Relaxed surfaces of Sr3Ga2In4As6 (C2/c)

Miller indices refer to the conventional cell with roughly a = 12.6 Å, b = 7.3 Å, c = 17.9 Å, beta = 90.1°. A slab's termination, or an adsorbate's site, needn't be the most stable one. Unless it was free, the lattice is the bulk crystal's, which may come from another functional.

A (001) slab (12 As, 4 Ga, 8 In and 6 Sr atoms), relaxed in r2SCAN:
30
Lattice="7.2453 0 0 3.6227 6.2751 0 0 0 30.9114" pbc="T T F"
In 2.411 0.008 7.139
In 6.042 2.091 7.757
Ga 2.412 4.177 8.576
As 1.257 2.116 8.919
As 4.78 4.215 8.901
As 8.448 6.215 8.903
Sr 0.025 0.041 10.975
Sr 3.668 2.029 10.975
Sr 7.172 4.213 10.976
As 2.353 0.052 13.021
As 6.115 2.117 13.01
As 2.4 4.095 12.977
Ga 8.457 2.103 13.995
In 8.465 6.258 14.082
In 4.812 4.176 14.258
In 8.435 2.091 16.653
In 4.842 0.009 16.829
Ga 4.834 4.164 16.916
As 6.023 2.172 17.935
As 2.493 4.15 17.902
As 5.976 6.215 17.89
Sr 3.549 2.054 19.936
Sr 7.291 4.238 19.936
Sr 3.648 6.226 19.937
As 4.826 0.052 22.008
As 8.403 2.052 22.01
As 4.88 4.151 21.993
Ga 6.035 2.09 22.335
In 2.419 4.176 23.155
In 6.033 6.259 23.772
